Relaxed surfaces of Mo3Zn3N (Fd-3m)

Miller indices refer to the conventional cell with roughly a = 11.4 Å. A slab's termination, or an adsorbate's site, needn't be the most stable one. Unless it was free, the lattice is the bulk crystal's, which may come from another functional.

A (111) slab (24 Mo, 8 N and 24 Zn atoms), relaxed in RPBE with the first 21 atoms held:
56
Lattice="8.0658 0 0 -4.0329 6.9852 0 0 0 26.269" pbc="T T F"
Zn 0 0 11.01
Zn 4.033 0 11.01
Zn -2.016 3.493 11.01
N 2.016 3.493 11.01
Zn 6.049 1.164 11.866
Mo 0.485 2.608 12.229
Mo 3.548 2.608 12.229
Mo 2.016 5.261 12.229
Zn 2.016 0.419 12.393
Zn -0.645 5.029 12.393
Zn 4.678 5.029 12.393
Mo 4.518 0.28 13.876
Mo 7.581 0.28 13.876
Mo 6.049 2.933 13.876
N 0 2.328 14.303
N 4.033 2.328 14.303
Zn -2.016 5.821 14.303
N 2.016 5.821 14.303
Mo 2.016 1.724 14.73
Mo 0.485 4.377 14.73
Mo 3.548 4.377 14.73
Zn 6.049 1.164 7.305
Mo 0.688 2.726 7.522
Mo 3.345 2.726 7.522
Mo 2.016 5.027 7.522
N 2.016 1.012 7.588
N -0.132 4.733 7.588
N 4.164 4.733 7.588
Mo -2.016 3.999 8.144
Mo -3.595 6.732 8.144
Mo -0.438 6.732 8.144
Zn -0.708 1.92 9.576
Zn 4.741 1.92 9.576
Zn 2.016 6.639 9.576
Mo 2.016 1.75 9.678
Mo 0.507 4.364 9.678
Mo 3.526 4.364 9.678
Zn -2.016 5.821 10.101
Zn -2.016 4.26 16.241
Zn -3.368 6.601 16.241
Zn -0.665 6.601 16.241
Mo -0.407 2.093 16.375
Mo 4.44 2.093 16.375
Mo 2.016 6.292 16.375
Zn 2.016 3.493 16.784
N 6.049 1.164 17.384
Zn 2.016 1.176 17.797
Zn 0.01 4.651 17.797
Zn 4.023 4.651 17.797
Mo 4.635 0.347 18.577
Mo 7.464 0.347 18.577
Mo 6.049 2.798 18.577
Zn -2.016 5.821 18.754
Zn 0.637 2.696 19.451
Zn 3.396 2.696 19.451
Zn 2.016 5.086 19.451

A (111) slab with C added as an adsorbate (1 C, 24 Mo, 8 N and 24 Zn atoms), relaxed in RPBE with the first 38 atoms held:
57
Lattice="8.0658 0 0 -4.0329 6.9852 0 0 0 26.269" pbc="T T F"
Zn 6.049 1.164 6.055
N 2.016 1.012 6.338
Mo 0.688 2.726 6.272
Mo 3.345 2.726 6.272
N -0.132 4.733 6.338
N 4.164 4.733 6.338
Mo 2.016 5.027 6.272
Mo -2.016 3.999 6.894
Mo -3.595 6.732 6.894
Mo -0.438 6.732 6.894
Zn -0.708 1.92 8.326
Zn 4.741 1.92 8.326
Zn 2.016 6.639 8.326
Mo 2.016 1.75 8.428
Mo 0.507 4.364 8.428
Mo 3.526 4.364 8.428
Zn -2.016 5.821 8.851
Zn 0 0 9.76
Zn 4.033 0 9.76
Zn -2.016 3.493 9.76
N 2.016 3.493 9.76
Zn 6.049 1.164 10.616
Mo 0.485 2.608 10.979
Mo 3.548 2.608 10.979
Mo 2.016 5.261 10.979
Zn 2.016 0.419 11.143
Zn -0.645 5.029 11.143
Zn 4.678 5.029 11.143
Mo 4.518 0.28 12.626
Mo 7.581 0.28 12.626
Mo 6.049 2.933 12.626
N 0 2.328 13.053
N 4.033 2.328 13.053
Zn -2.016 5.821 13.053
N 2.016 5.821 13.053
Mo 2.016 1.724 13.48
Mo 0.485 4.377 13.48
Mo 3.548 4.377 13.48
Zn -2.017 4.257 14.994
Zn -3.37 6.602 14.995
Zn -0.662 6.603 14.994
Mo -0.393 2.101 15.119
Mo 4.43 2.099 15.117
Mo 2.017 6.275 15.119
Zn 2.018 3.492 15.516
N 6.049 1.164 16.113
Zn 2.019 1.144 16.521
Zn -0.016 4.666 16.519
Zn 4.052 4.665 16.521
Mo 4.644 0.35 17.426
Mo 7.459 0.35 17.423
Mo 6.051 2.788 17.426
Zn -2.017 5.821 17.654
Zn 0.694 2.729 18.111
Zn 3.342 2.727 18.112
Zn 2.017 5.02 18.111
C 6.052 1.163 18.621

A (111) slab with C added as an adsorbate (1 C, 24 Mo, 8 N and 24 Zn atoms), relaxed in RPBE with the first 38 atoms held:
57
Lattice="8.0658 0 0 -4.0329 6.9852 0 0 0 26.269" pbc="T T F"
Zn 6.049 1.164 6.055
N 2.016 1.012 6.338
Mo 0.688 2.726 6.272
Mo 3.345 2.726 6.272
N -0.132 4.733 6.338
N 4.164 4.733 6.338
Mo 2.016 5.027 6.272
Mo -2.016 3.999 6.894
Mo -3.595 6.732 6.894
Mo -0.438 6.732 6.894
Zn -0.708 1.92 8.326
Zn 4.741 1.92 8.326
Zn 2.016 6.639 8.326
Mo 2.016 1.75 8.428
Mo 0.507 4.364 8.428
Mo 3.526 4.364 8.428
Zn -2.016 5.821 8.851
Zn 0 0 9.76
Zn 4.033 0 9.76
Zn -2.016 3.493 9.76
N 2.016 3.493 9.76
Zn 6.049 1.164 10.616
Mo 0.485 2.608 10.979
Mo 3.548 2.608 10.979
Mo 2.016 5.261 10.979
Zn 2.016 0.419 11.143
Zn -0.645 5.029 11.143
Zn 4.678 5.029 11.143
Mo 4.518 0.28 12.626
Mo 7.581 0.28 12.626
Mo 6.049 2.933 12.626
N 0 2.328 13.053
N 4.033 2.328 13.053
Zn -2.016 5.821 13.053
N 2.016 5.821 13.053
Mo 2.016 1.724 13.48
Mo 0.485 4.377 13.48
Mo 3.548 4.377 13.48
Zn -2.009 4.258 14.983
Zn -3.367 6.609 14.983
Zn -0.665 6.601 15.015
Mo -0.403 2.097 15.093
Mo 4.428 2.086 15.134
Mo 2.004 6.284 15.133
Zn 2.005 3.486 15.514
N 6.081 1.181 16.159
Zn 4.027 4.654 16.491
Zn 1.995 1.18 16.561
Zn 0.001 4.631 16.564
Mo 4.649 0.357 17.347
Mo 7.5 0.341 17.41
Mo 6.06 2.829 17.411
Zn -1.999 5.834 17.538
Zn 3.373 2.72 18.11
Zn 2.023 5.053 18.113
Zn 0.712 2.743 18.285
C 6.784 1.586 18.724

A (111) slab with NZn beyond the crystal's formula (24 Mo, 9 N and 25 Zn atoms), relaxed in r2SCAN:
58
Lattice="7.9583 0 0 -3.9791 6.8921 0 0 0 27.5758" pbc="T T F"
Zn 4.692 0.408 7.501
Zn 7.254 0.407 7.501
Zn 5.972 2.625 7.501
N 1.992 3.444 7.637
Zn 1.993 0.335 8.42
Zn -0.701 4.999 8.42
Zn 4.685 4.999 8.42
Mo 0.529 2.6 8.584
Mo 3.456 2.6 8.583
Mo 1.992 5.134 8.584
Mo 4.458 0.275 10.142
Mo 7.481 0.275 10.143
Mo 5.97 2.894 10.142
Zn -1.988 5.743 10.43
N -0.017 2.287 10.576
N 3.998 2.286 10.575
N 1.991 5.763 10.576
Mo 1.991 1.68 10.947
Mo 0.462 4.328 10.947
Mo 3.519 4.328 10.947
Zn -1.989 4.216 12.412
Zn -3.311 6.507 12.412
Zn -0.666 6.507 12.412
Mo -0.471 2.025 12.594
Mo 4.451 2.025 12.594
Mo 1.99 6.287 12.594
Zn 1.99 3.446 12.941
Zn 1.99 1.149 13.788
N 5.969 1.149 13.788
Zn 0 4.595 13.788
Zn 3.979 4.595 13.788
Zn -1.99 5.744 14.634
Mo 4.45 0.273 14.982
Mo 7.487 0.272 14.982
Mo 5.968 2.902 14.982
Zn 0.666 2.683 15.164
Zn 3.311 2.683 15.163
Zn 1.989 4.974 15.164
Mo 1.988 0.617 16.629
Mo -0.462 4.862 16.629
Mo 4.439 4.862 16.629
N 3.996 0.011 17
N 7.939 0.011 17
N 5.968 3.426 17
Zn 1.988 3.447 17.145
Mo -0.479 2.022 17.434
Mo 4.456 2.022 17.433
Mo 1.988 6.296 17.434
Mo -1.992 4.055 18.992
Mo -3.456 6.59 18.993
Mo -0.529 6.59 18.992
Zn 1.987 1.962 19.156
Zn 0.701 4.19 19.156
Zn 3.273 4.191 19.156
N -1.992 5.745 19.939
Zn -0.713 1.89 20.075
Zn 4.683 1.891 20.075
Zn 1.986 6.565 20.075

A (111) slab with N2Zn10 beyond the crystal's formula (48 Mo, 18 N and 58 Zn atoms), relaxed in r2SCAN:
124
Lattice="7.9583 0 0 0 13.7841 0 0 0 30.2954" pbc="T T F"
Zn 3.979 4.731 7.627
Zn 1.797 6 7.847
Zn 6.161 5.999 7.847
Zn 1.881 3.463 8.546
Zn 6.076 3.462 8.547
Zn 0 0.045 8.711
Zn 3.979 7.462 8.693
N 0 6.784 8.769
Zn 2.729 9.841 8.892
Zn 5.228 9.841 8.892
N 3.979 0.002 9.025
Zn 0 2.271 9.412
Zn -0.001 9.948 9.784
Zn 1.35 12.094 9.781
Zn 6.608 12.095 9.782
Mo 2.436 0.834 9.894
Mo 5.521 0.835 9.894
Zn 3.978 3.062 9.856
Mo 0 5.094 9.874
Mo 1.429 7.712 9.928
Mo 6.528 7.712 9.927
Mo 3.979 12.079 9.927
Zn 2.713 5.393 10.064
Zn 5.244 5.393 10.064
Mo 0 0.57 11.513
Mo 1.521 3.18 11.457
Mo 6.437 3.18 11.457
Mo 3.979 7.499 11.472
Mo 2.46 10.061 11.505
Mo 5.498 10.061 11.506
Zn 0 11.483 11.783
N 1.993 1.172 11.911
N 5.964 1.172 11.911
Zn 3.979 4.529 11.906
N 0 4.576 11.931
N 2.006 8.054 11.941
N 5.952 8.054 11.941
N 3.979 11.452 11.942
Mo 3.979 1.765 12.306
Mo 1.513 6.028 12.337
Mo 6.445 6.028 12.337
Mo 0 8.65 12.302
Mo 2.448 12.906 12.274
Mo 5.51 12.906 12.274
Zn 2.634 3.818 13.793
Zn 5.324 3.818 13.793
Zn 3.979 6.147 13.767
Zn 1.323 10.731 13.768
Zn 6.636 10.731 13.769
Zn 0 13.008 13.768
Mo 1.514 1.417 13.946
Mo 6.444 1.418 13.946
Mo 0 4.056 13.958
Mo 2.449 8.317 13.971
Mo 5.51 8.317 13.971
Mo 3.979 10.939 13.958
Zn 0 6.907 14.322
Zn 3.979 13.769 14.288
N 0 2.299 15.135
Zn 3.979 2.28 15.145
Zn 1.99 5.743 15.148
Zn 5.969 5.743 15.148
Zn 1.99 12.635 15.148
Zn 5.969 12.635 15.148
Zn 0 9.207 15.151
N 3.979 9.187 15.16
Zn 3.979 4.58 15.973
Zn 0 11.502 16.007
Mo 0 0.548 16.338
Mo 1.53 3.17 16.324
Mo 6.428 3.17 16.324
Mo 3.979 7.43 16.337
Mo 2.465 10.069 16.349
Mo 5.493 10.069 16.35
Zn 2.656 0.756 16.527
Zn 5.302 0.756 16.527
Zn 0 5.34 16.528
Zn 1.345 7.669 16.502
Zn 6.613 7.669 16.502
Zn 3.979 12.263 16.528
Mo 3.979 2.837 17.993
Mo 2.466 5.459 17.958
Mo 5.492 5.459 17.958
Mo 0 9.722 17.989
Mo 1.531 12.364 18.021
Mo 6.428 12.365 18.021
N 0 0.035 18.353
N 1.973 3.432 18.355
N 5.985 3.432 18.355
N 3.979 6.911 18.364
Zn 0 6.958 18.389
N 1.986 10.315 18.384
N 5.973 10.315 18.384
Zn 3.979 0.003 18.512
Mo 1.519 1.426 18.79
Mo 6.439 1.426 18.79
Mo 0 3.988 18.824
Mo 2.458 8.307 18.838
Mo 5.501 8.307 18.838
Mo 3.979 10.916 18.783
Zn 1.266 6.094 20.231
Zn 6.693 6.094 20.231
Mo 2.55 3.775 20.368
Mo 5.409 3.775 20.368
Mo 3.979 6.393 20.422
Zn 0.001 8.425 20.439
Mo 1.543 10.652 20.401
Mo 6.416 10.651 20.401
Mo 0 13.191 20.368
Zn 3.98 1.539 20.512
Zn 2.63 13.176 20.514
Zn 5.33 13.176 20.514
Zn 3.979 9.216 20.883
N 0 11.485 21.27
Zn 1.25 1.645 21.404
Zn 6.709 1.646 21.403
N 3.979 4.703 21.527
Zn 0.001 4.024 21.602
Zn 3.979 11.442 21.584
Zn 2.098 8.024 21.749
Zn 5.861 8.025 21.749
Zn 2.182 5.487 22.449
Zn 5.776 5.488 22.449
Zn 0 6.756 22.669

A (111) slab with MoNZn7 beyond the crystal's formula (46 Mo, 16 N and 52 Zn atoms), relaxed in r2SCAN:
114
Lattice="7.9583 0 0 0 13.7841 0 0 0 27.5758" pbc="T T F"
Zn 0.423 0.439 7.485
Zn 1.68 2.741 7.453
Zn 4.607 7.076 7.488
Zn 7.222 7.135 7.511
Zn 5.935 9.286 7.539
Zn 2.957 0.546 7.606
N 1.982 10.348 7.659
Zn 4.578 2.679 8.178
Zn 0.675 4.985 8.338
Zn 5.867 0.449 8.363
Zn 3.32 4.895 8.37
Zn 1.993 7.208 8.398
Zn 4.646 11.928 8.45
Zn 7.214 11.899 8.396
Mo 0.513 9.469 8.558
Mo 3.438 9.462 8.57
Mo 1.938 12.057 8.586
Mo 7.29 2.699 8.728
Mo 5.984 4.998 8.701
Mo 2.038 2.819 10.134
Mo 5.971 9.808 10.13
Mo 0.539 0.287 10.163
Mo 3.468 0.34 10.18
Mo 4.502 7.222 10.159
Mo 7.48 7.181 10.156
Zn 2.012 5.711 10.386
Zn 5.965 12.691 10.404
N 0.044 2.293 10.582
N 4.004 2.311 10.64
N 5.983 5.758 10.584
N 3.983 9.223 10.559
N 7.953 9.194 10.562
N 2.011 12.624 10.559
Mo 5.993 1.691 10.938
Mo 4.455 4.339 10.944
Mo 1.996 8.57 10.943
Mo 0.456 11.239 10.944
Mo 7.551 4.351 10.974
Mo 3.533 11.238 10.972
Zn 2.006 4.213 12.393
Zn 0.687 6.511 12.405
Zn 3.32 6.505 12.4
Zn 5.971 11.126 12.397
Zn 4.652 13.4 12.41
Zn 7.295 13.408 12.401
Mo 0.468 2.035 12.609
Mo 3.518 2.022 12.619
Mo 5.976 6.272 12.613
Mo 4.452 8.925 12.586
Mo 7.482 8.924 12.584
Mo 1.995 13.179 12.589
Zn 5.977 3.446 12.941
Zn 1.978 10.337 12.938
N 1.99 1.149 13.788
Zn 5.969 1.149 13.788
Zn 0.008 4.599 13.788
Zn 3.982 4.581 13.782
Zn 1.99 8.041 13.788
N 5.969 8.041 13.788
Zn 3.971 11.482 13.787
Zn 7.955 11.501 13.794
Zn 2.001 5.744 14.638
Zn 5.96 12.635 14.634
Mo 0.461 0.275 14.956
Mo 3.511 0.262 14.967
Mo 1.984 2.902 14.987
Mo 4.456 7.158 14.992
Mo 7.486 7.157 14.989
Mo 5.961 9.809 14.963
Zn 4.643 2.673 15.175
Zn 7.285 2.682 15.166
Zn 5.967 4.955 15.179
Zn 0.659 9.576 15.175
Zn 3.292 9.571 15.171
Zn 1.973 11.869 15.182
Mo 5.945 0.606 16.637
Mo 0.446 4.843 16.604
Mo 3.523 4.842 16.632
Mo 1.983 7.511 16.633
Mo 4.387 11.731 16.602
Mo 7.483 11.742 16.632
N 7.933 13.77 16.936
N 3.935 0.004 16.994
N 1.968 3.457 17.017
N 3.984 6.887 17.014
N 7.954 6.858 17.017
N 5.954 10.324 16.992
Zn 5.972 3.391 17.171
Zn 1.967 10.37 17.189
Mo 0.512 1.958 17.396
Mo 3.441 2.01 17.413
Mo 5.967 6.273 17.446
Mo 4.457 8.901 17.419
Mo 7.435 8.86 17.417
Mo 1.941 13.262 17.442
Mo 4.647 13.382 18.847
Mo 5.953 11.083 18.874
Mo 2.041 4.025 18.99
Mo 0.541 6.62 19.006
Mo 3.466 6.613 19.017
Zn 7.291 4.154 19.126
Zn 6.07 1.848 19.213
Zn 4.724 4.183 19.18
Zn 1.986 8.873 19.178
Zn 3.304 11.096 19.238
Zn 0.659 11.186 19.206
Zn 7.36 13.402 19.398
N 1.997 5.734 19.917
Zn 1.022 1.751 19.969
Zn 6.003 6.795 20.037
Zn 3.556 1.858 20.091
Zn 4.716 8.947 20.065
Zn 7.331 9.006 20.087
Zn 2.299 13.34 20.123

A (111) slab with Mo6N3Zn beyond the crystal's formula (30 Mo, 11 N and 25 Zn atoms), relaxed in r2SCAN:
66
Lattice="7.9583 0 0 -3.9791 6.8921 0 0 0 28.4421" pbc="T T F"
Zn 5.969 1.149 7.394
Mo 0.669 2.684 7.541
Mo 3.31 2.684 7.541
Mo 1.99 4.971 7.541
N 1.99 0.985 7.593
N -0.142 4.677 7.593
N 4.121 4.677 7.593
Mo -1.99 3.932 8.162
Mo -3.558 6.649 8.162
Mo -0.421 6.649 8.162
Zn -0.702 1.892 9.579
Zn 4.681 1.892 9.579
Zn 1.99 6.554 9.579
Mo 1.99 1.7 9.677
Mo 0.478 4.319 9.677
Mo 3.502 4.319 9.677
Zn -1.99 5.743 10.099
Zn -1.99 3.448 10.946
Zn -3.977 6.891 10.946
Zn -0.002 6.891 10.946
N 1.99 3.446 11.038
Zn 5.969 1.149 11.805
Mo 0.469 2.568 12.174
Mo 3.51 2.568 12.174
Mo 1.99 5.201 12.174
Zn 1.99 0.395 12.322
Zn -0.653 4.971 12.322
Zn 4.632 4.971 12.322
Mo 4.451 0.272 13.8
Mo 7.487 0.272 13.8
Mo 5.969 2.901 13.8
N 0 2.297 14.221
N 3.979 2.297 14.221
Zn -1.99 5.743 14.221
N 1.99 5.743 14.221
Mo 1.99 1.693 14.642
Mo 0.472 4.322 14.642
Mo 3.507 4.322 14.642
Zn -1.99 4.2 16.12
Zn -3.327 6.515 16.12
Zn -0.653 6.515 16.12
Mo -0.469 2.026 16.268
Mo 4.449 2.026 16.268
Mo 1.99 6.285 16.268
Zn 1.99 3.446 16.637
N 5.969 1.149 17.404
Zn 1.99 1.147 17.496
Zn -0.002 4.596 17.496
Zn 3.981 4.596 17.496
Zn -1.99 5.743 18.343
Mo 4.457 0.276 18.765
Mo 7.481 0.276 18.765
Mo 5.969 2.895 18.765
Zn 0.702 2.703 18.863
Zn 3.277 2.703 18.863
Zn 1.99 4.933 18.863
Mo 1.99 0.663 20.28
Mo -0.421 4.838 20.28
Mo 4.4 4.838 20.28
N -1.99 3.61 20.85
N -3.837 6.81 20.85
N -0.142 6.81 20.85
Mo -0.669 1.911 20.901
Mo 4.648 1.911 20.901
Mo 1.99 6.516 20.901
Zn 1.99 3.446 21.048

A (111) slab with N2Zn4 beyond the crystal's formula (48 Mo, 18 N and 52 Zn atoms), relaxed in r2SCAN:
118
Lattice="7.9583 0 0 0 13.7841 0 0 0 27.5758" pbc="T T F"
Zn 4.087 6.909 7.322
Zn 7.85 6.908 7.322
Zn 5.97 10.286 7.347
Zn 0.721 0.401 7.496
Zn 3.26 0.401 7.497
Zn 1.99 2.578 7.496
N 5.969 3.46 7.645
N 1.99 10.304 7.654
Zn 5.969 8.068 8.058
Zn 5.969 0.359 8.446
Zn 4.622 12.003 8.445
Zn 7.317 12.004 8.445
Zn 0.729 4.895 8.475
Zn 3.251 4.895 8.475
Mo 5.969 5.204 8.544
Zn 1.99 7.246 8.519
Mo 0.452 9.477 8.543
Mo 3.528 9.477 8.544
Mo 4.526 2.584 8.588
Mo 7.412 2.584 8.588
Mo 1.99 11.986 8.58
Mo 0.457 0.273 10.131
Mo 3.522 0.273 10.131
Mo 1.99 2.921 10.121
Mo 4.447 7.156 10.13
Mo 7.491 7.156 10.13
Mo 5.969 9.778 10.158
Zn 5.968 12.629 10.443
Zn 1.99 5.733 10.462
N 0.04 2.288 10.587
N 3.94 2.288 10.587
N 5.969 5.753 10.559
N 3.982 9.172 10.563
N 7.956 9.172 10.563
N 1.989 12.686 10.583
Mo 5.969 1.706 10.935
Mo 0.468 11.218 10.921
Mo 3.511 11.218 10.92
Mo 4.447 4.326 10.955
Mo 7.491 4.326 10.955
Mo 1.99 8.563 10.953
Zn 1.99 4.209 12.419
Zn 0.664 6.506 12.425
Zn 3.316 6.506 12.425
Zn 5.969 11.109 12.421
Zn 4.645 13.402 12.407
Zn 7.293 13.401 12.407
Mo 0.473 2.024 12.605
Mo 3.506 2.024 12.605
Mo 5.969 6.283 12.587
Mo 4.452 8.916 12.588
Mo 7.486 8.915 12.588
Mo 1.989 13.187 12.598
Zn 1.99 10.342 12.931
Zn 5.969 3.445 12.951
N 1.99 1.149 13.788
Zn 5.969 1.149 13.788
Zn 0.003 4.593 13.796
Zn 3.976 4.593 13.796
Zn 1.99 8.041 13.788
N 5.969 8.041 13.788
Zn 0.003 11.488 13.779
Zn 3.976 11.488 13.78
Zn 1.99 5.739 14.645
Zn 5.969 12.636 14.625
Mo 0.473 0.273 14.971
Mo 3.506 0.273 14.971
Mo 1.99 2.895 14.978
Mo 4.452 7.166 14.987
Mo 7.486 7.166 14.987
Mo 5.968 9.799 14.989
Zn 4.645 2.68 15.169
Zn 7.293 2.68 15.169
Zn 5.969 4.972 15.155
Zn 0.663 9.576 15.15
Zn 3.315 9.576 15.151
Zn 1.989 11.872 15.157
Mo 5.969 0.592 16.641
Mo 1.989 7.518 16.623
Mo 4.446 11.756 16.621
Mo 7.491 11.756 16.621
Mo 0.468 4.863 16.655
Mo 3.511 4.864 16.655
N 0.039 0.009 16.989
N 3.939 0.01 16.989
N 1.99 3.395 16.993
N 3.981 6.91 17.013
N 7.956 6.909 17.013
N 5.968 10.329 17.017
Zn 5.969 3.453 17.133
Zn 1.989 10.348 17.114
Mo 0.457 2.024 17.445
Mo 3.522 2.024 17.445
Mo 5.968 6.304 17.418
Mo 4.446 8.926 17.446
Mo 7.491 8.925 17.446
Mo 1.989 13.16 17.454
Mo 1.989 4.095 18.996
Mo 0.451 6.605 19.032
Mo 3.527 6.605 19.032
Mo 5.968 10.878 19.032
Mo 4.525 13.498 18.988
Mo 7.411 13.498 18.988
Zn 5.969 1.938 19.13
Zn 4.621 4.078 19.131
Zn 7.316 4.078 19.131
Zn 1.989 8.835 19.057
Zn 0.728 11.186 19.101
Zn 3.25 11.187 19.101
Zn 5.968 8.014 19.517
N 1.99 5.777 19.922
N 5.968 12.622 19.93
Zn 0.719 1.897 20.079
Zn 3.258 1.897 20.08
Zn 1.989 13.504 20.079
Zn 5.968 5.795 20.228
Zn 4.087 9.173 20.254
Zn 7.85 9.172 20.254

A (111) slab with N2Zn10 beyond the crystal's formula (48 Mo, 18 N and 58 Zn atoms), relaxed in r2SCAN:
124
Lattice="7.9583 0 0 0 13.7841 0 0 0 30.2954" pbc="T T F"
Zn 5.927 12.66 7.642
Zn 0.11 11.25 7.838
Zn 4.495 1.092 7.873
Zn 3.376 12.72 7.866
Zn 0.131 0.044 8.581
Zn 2.032 3.314 8.73
Zn 5.971 9.696 8.757
Zn 7.218 7.325 8.868
Zn 4.718 7.393 8.858
N 1.928 10.333 8.901
N 6.042 3.449 8.998
Zn 2.198 1.023 9.354
Zn 0.674 5.103 9.761
Zn 3.349 5.136 9.781
Zn 1.986 7.267 9.794
Zn 5.934 0.385 9.912
Mo 7.574 2.588 9.863
Mo 4.493 2.665 9.946
Mo 5.994 5.137 9.917
Mo 0.493 9.482 9.933
Mo 3.402 9.493 9.919
Zn 4.65 11.849 9.899
Mo 1.946 12.048 9.936
Zn 7.196 11.852 10.049
Mo 0.473 0.268 11.446
Mo 3.525 0.259 11.481
Mo 2.001 2.878 11.484
Mo 4.437 7.173 11.484
Mo 7.494 7.161 11.493
Mo 5.951 9.765 11.489
Zn 1.991 5.741 11.782
N 0.014 2.279 11.9
N 3.973 2.265 11.946
N 5.967 5.782 11.935
N 3.992 9.176 11.94
Zn 5.913 12.658 11.886
N 7.922 9.173 11.953
N 1.99 12.679 11.961
Mo 5.983 1.685 12.305
Mo 4.449 4.326 12.282
Mo 7.503 4.322 12.264
Mo 1.985 8.586 12.299
Mo 0.463 11.205 12.343
Mo 3.498 11.212 12.301
Zn 1.994 4.213 13.753
Zn 0.672 6.508 13.758
Zn 3.313 6.51 13.756
Zn 5.965 11.09 13.787
Zn 4.625 13.404 13.811
Zn 7.307 13.399 13.776
Mo 0.478 2.022 13.936
Mo 3.514 2.024 13.964
Mo 5.974 6.294 13.951
Mo 4.44 8.919 13.967
Mo 7.49 8.914 13.971
Mo 1.987 13.173 13.977
Zn 5.976 3.454 14.286
Zn 1.992 10.334 14.321
N 1.99 1.149 15.148
Zn 5.969 1.149 15.148
Zn 0.004 4.6 15.127
Zn 3.983 4.598 15.13
Zn 1.99 8.041 15.148
N 5.969 8.041 15.148
Zn 3.975 11.481 15.168
Zn 7.954 11.484 15.166
Zn 1.987 5.748 15.974
Zn 5.962 12.627 16.01
Mo 0.466 0.273 16.331
Mo 1.992 2.908 16.318
Mo 4.448 7.167 16.324
Mo 7.497 7.163 16.329
Mo 5.964 9.787 16.344
Mo 3.501 0.276 16.359
Zn 4.631 2.682 16.519
Zn 7.312 2.678 16.484
Zn 5.972 4.991 16.508
Zn 0.666 9.572 16.54
Zn 3.307 9.574 16.538
Zn 1.985 11.868 16.542
Mo 5.954 0.613 17.99
Mo 0.481 4.87 17.994
Mo 3.516 4.877 17.953
Mo 1.994 7.495 17.996
Mo 4.435 11.759 18.031
Mo 7.488 11.755 18.013
N 0.007 0.033 18.35
N 1.989 3.402 18.334
N 4.015 6.909 18.343
N 3.965 0.018 18.395
Zn 6.025 3.423 18.41
N 7.945 6.905 18.355
N 5.97 10.3 18.361
Zn 1.988 10.341 18.513
Mo 0.454 2.038 18.814
Mo 3.506 2.03 18.85
Mo 5.986 6.317 18.806
Mo 4.443 8.92 18.802
Mo 7.5 8.908 18.812
Mo 1.978 13.203 18.812
Zn 4.741 4.229 20.247
Mo 7.444 13.417 20.349
Zn 6.003 1.913 20.383
Mo 2.033 4.033 20.359
Zn 7.287 4.232 20.396
Mo 0.577 6.589 20.377
Mo 3.486 6.6 20.363
Mo 5.943 10.945 20.378
Mo 4.363 13.493 20.432
Zn 1.993 8.814 20.501
Zn 0.63 10.945 20.515
Zn 3.305 10.978 20.534
Zn 1.781 1.274 20.942
N 5.895 12.632 21.297
N 2.052 5.749 21.394
Zn 7.219 8.689 21.438
Zn 4.719 8.756 21.427
Zn 5.966 6.386 21.539
Zn 1.947 12.767 21.566
Zn 3.848 2.253 21.714
Zn 7.442 1.205 22.422
Zn 0.603 3.362 22.43
Zn 3.869 4.831 22.457
Zn 6.01 3.421 22.654

A (111) slab with NZn15 beyond the crystal's formula (18 Mo, 7 N and 33 Zn atoms), relaxed in r2SCAN:
58
Lattice="7.9583 0 0 -3.9791 6.8921 0 0 0 30.2954" pbc="T T F"
Zn -1.99 5.819 8.047
Zn -0.032 0.278 8.496
Zn 4.011 0.278 8.496
Zn -1.99 3.492 8.777
Zn 5.969 1.186 9.416
Zn -0.13 5.018 9.71
Zn 4.109 5.018 9.71
Zn 0.345 2.603 9.798
Zn 3.634 2.603 9.798
Zn 1.99 0.678 9.889
Mo 4.453 0.258 11.393
Mo 7.484 0.258 11.393
Zn -1.99 5.626 11.577
Mo 5.969 2.689 11.775
N 0.046 2.272 11.978
N 3.933 2.272 11.978
N 1.99 5.817 11.961
Mo 0.489 4.346 12.231
Mo 3.491 4.346 12.231
Mo 1.99 1.68 12.304
Zn -3.309 6.51 13.693
Zn -0.67 6.51 13.693
Zn -1.99 4.299 13.782
Mo -0.527 2.052 13.931
Mo 4.506 2.052 13.931
Mo 1.99 6.273 13.937
Zn 1.99 3.454 14.289
Zn 1.99 1.149 15.148
N 5.969 1.149 15.148
Zn 0 4.595 15.148
Zn 3.979 4.595 15.148
Zn -1.99 5.736 16.006
Mo 4.506 0.245 16.364
Mo 7.431 0.245 16.364
Mo 5.969 2.916 16.359
Zn 1.99 4.89 16.513
Zn 0.67 2.68 16.603
Zn 3.309 2.68 16.603
Mo 1.99 0.618 17.992
Mo -0.489 4.844 18.065
Mo 4.468 4.844 18.065
N 0.046 0.025 18.317
N 3.933 0.025 18.317
N 5.969 3.373 18.335
Mo 1.99 6.5 18.52
Zn 1.99 3.564 18.718
Mo -0.474 2.04 18.902
Mo 4.453 2.04 18.902
Zn 1.99 1.62 20.406
Zn -3.634 6.586 20.497
Zn -0.345 6.586 20.497
Zn 0.13 4.171 20.585
Zn 3.849 4.171 20.585
Zn 5.969 1.111 20.88
Zn 1.99 5.697 21.518
Zn -0.032 2.019 21.8
Zn 4.011 2.019 21.8
Zn 1.99 3.37 22.249
